Relaxed crystal structures

Zr4Rh2N (Fd-3m), relaxed in PBEsol:
{"group": "Fd-3m", "origin": 2, "cell": {"a": 12.282}, "sites": [["Zr", "16c", 0, 0, 0], ["Zr", "48f", 0.4419, 0.125, 0.125], ["Rh", "32e", 0.2157, 0.2157, 0.2157], ["N", "16d", 0.5, 0.5, 0.5]]}

Zr3ZnN (Cmcm), relaxed in LDA:
{"group": "Cmcm", "cell": {"a": 3.288, "b": 11.298, "c": 8.74}, "sites": [["Zr", "4c", 0, 0.0496, 0.25], ["Zr", "8f", 0, 0.3737, 0.0499], ["Zn", "4c", 0, 0.7436, 0.25], ["N", "4a", 0, 0, 0]]}
